Relaxed surfaces of TaNb2Ga2C2 (P63/mmc)

Miller indices refer to the conventional cell with roughly a = 3.1 Å, c = 23.8 Å. A slab's termination, or an adsorbate's site, needn't be the most stable one. Unless it was free, the lattice is the bulk crystal's, which may come from another functional.

A (0001) slab (8 C, 8 Ga, 8 Nb and 4 Ta atoms), relaxed in RPBE:
28
Lattice="3.1473 0 0 0 5.4513 0 0 0 36.492" pbc="T T F"
Ga 3.144 0.002 7.37
Ga 1.547 2.728 7.37
Nb 1.56 0.917 9.622
Nb 3.131 3.643 9.622
C 3.133 1.825 10.872
C 1.558 4.551 10.872
Ta 3.133 0.008 12.195
Ta 1.558 2.733 12.195
C 1.558 0.917 13.502
C 3.132 3.642 13.502
Nb 3.132 1.824 14.735
Nb 1.559 4.55 14.735
Ga 3.132 0.015 16.964
Ga 1.559 2.741 16.964
Ga 3.132 0.015 19.486
Ga 1.559 2.741 19.486
Nb 3.132 1.824 21.716
Nb 1.559 4.55 21.716
C 1.558 0.917 22.949
C 3.132 3.642 22.949
Ta 3.133 0.008 24.255
Ta 1.558 2.733 24.255
C 3.133 1.825 25.579
C 1.558 4.551 25.579
Nb 1.56 0.917 26.829
Nb 3.131 3.643 26.829
Ga 3.144 0.002 29.081
Ga 1.547 2.728 29.081

A (0001) slab with CO added as an adsorbate (17 C, 16 Ga, 16 Nb, 1 O and 8 Ta atoms), relaxed in RPBE with the first 28 atoms held:
58
Lattice="3.1473 5.4513 0 -3.1473 5.4513 0 0 0 36.492" pbc="T T F"
Ga 1.547 2.728 6.12
Ga -0.004 5.453 6.12
Ga 3.144 5.453 6.12
Ga 1.547 8.179 6.12
Nb -0.016 3.643 8.372
Nb -1.587 6.369 8.372
Nb 1.56 6.369 8.372
Nb -0.016 9.094 8.372
C -0.015 1.825 9.622
C -1.589 4.551 9.622
C 1.558 4.551 9.622
C -0.015 7.277 9.622
Ta 1.558 2.733 10.945
Ta -0.015 5.459 10.945
Ta 3.133 5.459 10.945
Ta 1.558 8.185 10.945
C -0.015 3.642 12.252
C -1.589 6.368 12.252
C 1.558 6.368 12.252
C -0.015 9.094 12.252
Nb -0.015 1.824 13.485
Nb -1.589 4.55 13.485
Nb 1.559 4.55 13.485
Nb -0.015 7.276 13.485
Ga 1.559 2.741 15.714
Ga -0.016 5.466 15.714
Ga 3.132 5.466 15.714
Ga 1.559 8.192 15.714
Ga 1.559 2.733 18.24
Ga -0.014 5.462 18.237
Ga 3.136 5.465 18.24
Ga 1.559 8.189 18.238
Nb -0.013 1.828 20.469
Nb -1.584 4.554 20.469
Nb 1.559 4.555 20.47
Nb -0.012 7.277 20.469
C -0.012 3.644 21.689
C -1.589 6.372 21.685
C 1.562 6.37 21.688
C -0.013 9.097 21.679
Ta 1.559 2.739 23.002
Ta -0.013 5.462 23.011
Ta 3.132 5.462 23.002
Ta 1.562 8.187 23.005
C -0.018 1.831 24.32
C -1.583 4.543 24.33
C 1.547 4.56 24.323
C -0.002 7.281 24.329
Nb -1.588 6.372 25.525
Nb -0.03 9.106 25.529
Nb -0.005 3.633 25.567
Nb 1.576 6.369 25.564
Ga -0.068 5.5 27.743
Ga 1.418 8.249 27.731
Ga -3.034 5.469 27.839
Ga -1.552 8.078 27.841
C 0.638 1.443 29.446
O 0.618 1.453 30.626

A (0001) slab with CO added as an adsorbate (17 C, 16 Ga, 16 Nb, 1 O and 8 Ta atoms), relaxed in RPBE with the first 28 atoms held:
58
Lattice="3.1473 5.4513 0 -3.1473 5.4513 0 0 0 36.492" pbc="T T F"
Ga 1.547 2.728 6.12
Ga -0.004 5.453 6.12
Ga 3.144 5.453 6.12
Ga 1.547 8.179 6.12
Nb -0.016 3.643 8.372
Nb -1.587 6.369 8.372
Nb 1.56 6.369 8.372
Nb -0.016 9.094 8.372
C -0.015 1.825 9.622
C -1.589 4.551 9.622
C 1.558 4.551 9.622
C -0.015 7.277 9.622
Ta 1.558 2.733 10.945
Ta -0.015 5.459 10.945
Ta 3.133 5.459 10.945
Ta 1.558 8.185 10.945
C -0.015 3.642 12.252
C -1.589 6.368 12.252
C 1.558 6.368 12.252
C -0.015 9.094 12.252
Nb -0.015 1.824 13.485
Nb -1.589 4.55 13.485
Nb 1.559 4.55 13.485
Nb -0.015 7.276 13.485
Ga 1.559 2.741 15.714
Ga -0.016 5.466 15.714
Ga 3.132 5.466 15.714
Ga 1.559 8.192 15.714
Ga 1.556 2.744 18.239
Ga -0.014 5.463 18.236
Ga 3.135 5.463 18.239
Ga 1.561 8.184 18.24
Nb -0.014 1.833 20.468
Nb -1.586 4.559 20.47
Nb 1.558 4.557 20.466
Nb -0.014 7.28 20.468
C -0.015 3.646 21.685
C -1.588 6.375 21.682
C 1.56 6.376 21.685
C -0.013 9.098 21.674
Ta 1.56 2.739 23
Ta -0.013 5.463 23.002
Ta 3.13 5.469 23
Ta 1.556 8.19 23.007
C -0.013 1.831 24.323
C -1.592 4.556 24.328
C 1.56 4.568 24.32
C -0.021 7.27 24.325
Nb -1.575 6.373 25.529
Nb -0.013 9.095 25.524
Nb 0.002 3.648 25.555
Nb 1.569 6.384 25.564
Ga -1.717 3.045 27.826
Ga 2.236 4.849 27.814
Ga -0.254 5.504 27.787
Ga 1.148 2.289 27.893
C -0.37 2.478 29.445
O -0.422 2.428 30.623

A (0001) slab (16 C, 16 Ga, 16 Nb and 8 Ta atoms), relaxed in RPBE with the first 28 atoms held:
56
Lattice="3.1473 5.4513 0 -3.1473 5.4513 0 0 0 36.492" pbc="T T F"
Ga 1.547 2.728 6.12
Ga -0.004 5.453 6.12
Ga 3.144 5.453 6.12
Ga 1.547 8.179 6.12
Nb -0.016 3.643 8.372
Nb -1.587 6.369 8.372
Nb 1.56 6.369 8.372
Nb -0.016 9.094 8.372
C -0.015 1.825 9.622
C -1.589 4.551 9.622
C 1.558 4.551 9.622
C -0.015 7.277 9.622
Ta 1.558 2.733 10.945
Ta -0.015 5.459 10.945
Ta 3.133 5.459 10.945
Ta 1.558 8.185 10.945
C -0.015 3.642 12.252
C -1.589 6.368 12.252
C 1.558 6.368 12.252
C -0.015 9.094 12.252
Nb -0.015 1.824 13.485
Nb -1.589 4.55 13.485
Nb 1.559 4.55 13.485
Nb -0.015 7.276 13.485
Ga 1.559 2.741 15.714
Ga -0.016 5.466 15.714
Ga 3.132 5.466 15.714
Ga 1.559 8.192 15.714
Ga 1.551 2.744 18.24
Ga -0.02 5.469 18.24
Ga 3.128 5.468 18.239
Ga 1.552 8.194 18.239
Nb -0.023 1.838 20.468
Nb -1.597 4.564 20.468
Nb 1.551 4.564 20.469
Nb -0.024 7.289 20.468
C -0.024 3.655 21.693
C -1.597 6.381 21.693
C 1.55 6.381 21.693
C -0.023 9.107 21.693
Ta 1.55 2.747 23.003
Ta -0.023 5.473 23.003
Ta 3.124 5.472 23.003
Ta 1.55 8.198 23.003
C -0.024 1.839 24.325
C -1.598 4.564 24.325
C 1.55 4.564 24.326
C -0.023 7.29 24.326
Nb -0.025 3.657 25.563
Nb -1.597 6.382 25.565
Nb 1.551 6.381 25.564
Nb -0.024 9.107 25.566
Ga -0.006 0.025 27.826
Ga 1.535 2.757 27.818
Ga -0.023 5.474 27.816
Ga 1.549 8.185 27.83
